Relaxed surfaces of B2O3 (P3121)

Miller indices refer to the conventional cell with roughly a = 4.3 Å, c = 8.4 Å. A slab's termination, or an adsorbate's site, needn't be the most stable one. Unless it was free, the lattice is the bulk crystal's, which may come from another functional.

A (10-11) slab (24 B and 36 O atoms), relaxed in r2SCAN:
60
Lattice="4.3459 0 0 2.1729 9.2048 0 0 0 25.8727" pbc="T T F"
O 4.728 2.564 6.575
O 4.805 4.92 6.874
B 4.162 3.708 7.036
O 1.775 0.76 7.057
O 5.784 8.593 7.362
B 4.422 8.76 7.423
B 0.939 1.72 7.504
O 3.611 7.689 7.736
B 2.239 7.57 7.765
O 3.061 3.649 7.872
B 5.027 5.57 8.06
O 1.751 6.391 8.232
O 0.675 1.963 8.839
B 3.318 4.24 9.079
O 4.334 5.167 9.187
O 2.306 0.734 10.021
B 1.254 1.604 10.023
O 2.593 3.859 10.163
O 6.132 8.456 10.634
B 2.965 0.092 11.035
O 3.627 7.117 11.057
B 2.265 7.271 11.104
O 0.676 2.06 11.183
B 4.432 6.063 11.396
O 5.799 6.22 11.449
B 2.889 4.096 11.484
O 3.938 4.874 11.873
O 2.697 0.387 12.35
B 1.178 2.51 12.372
O 2.216 3.407 12.456
O 2.216 8.324 13.416
B 3.351 0.016 13.5
O 0.524 2.14 13.523
O 3.938 6.858 14
O 1.453 5.512 14.423
B 2.889 7.636 14.389
B 4.432 5.669 14.477
O 2.849 0.467 14.689
B 0.792 2.434 14.838
B 2.265 4.461 14.768
O 3.627 4.615 14.815
O 1.786 3.275 15.238
O 2.593 7.873 15.71
B 3.427 0.923 15.85
O 4.479 1.793 15.852
O 4.334 6.564 16.686
B 3.318 7.491 16.794
O 2.848 0.564 17.034
O 1.751 5.34 17.64
B 5.027 6.161 17.813
O 3.061 8.082 18.001
O 3.611 4.042 18.137
B 2.239 4.161 18.107
B 3.112 0.807 18.368
B 4.422 2.971 18.449
O 1.439 3.139 18.511
O 3.948 1.767 18.816
B 4.162 8.023 18.836
O 4.805 6.812 18.999
O 4.728 9.167 19.298

A (10-10) slab (18 B and 27 O atoms), relaxed in r2SCAN with the first 19 atoms held:
45
Lattice="4.3459 0 0 0 8.4002 0 0 0 24.7306" pbc="T T F"
B 1.23 4.687 10.354
O 3.997 0 10.613
B 2.983 7.488 10.584
O 2.286 3.88 10.679
O 0.697 5.6 11.217
O 3.997 2.8 11.821
O 2.286 7.32 11.755
B 2.983 3.713 11.85
B 1.23 6.513 12.08
O 1.496 1.72 12.731
B 0.133 1.887 12.714
O 2.737 4.52 12.928
O 0.564 6.68 13.27
B 2.306 0.913 13.484
O 3.669 1.08 13.466
B 3.403 4.687 14.117
B 0.81 7.488 14.347
O 1.824 0 14.377
O 0.113 3.88 14.442
O 3.921 3.515 7.209
O 1.284 1.934 7.425
B 4.321 2.291 7.61
O 3.722 5.76 7.558
B 4.233 4.582 7.988
O 3.447 1.481 8.286
B 2.083 1.484 8.423
B 3.729 6.737 8.488
O 0.366 7.664 8.469
O 0.644 4.434 9.13
B 0.452 0.15 9.516
O 2.78 6.699 9.489
O 1.542 0.972 9.572
O 2.742 5.393 15.088
O 0.124 7.319 15.498
B 0.521 3.807 15.756
O 1.404 2.857 16.143
B 3.372 5.538 16.311
B 3.657 7.662 16.542
O 0.012 4.672 16.686
O 3.418 0.508 16.986
O 3.024 6.594 17.115
B 1.673 2.395 17.422
B 3.823 1.576 17.706
O 2.929 2.562 17.932
O 0.761 1.724 18.148
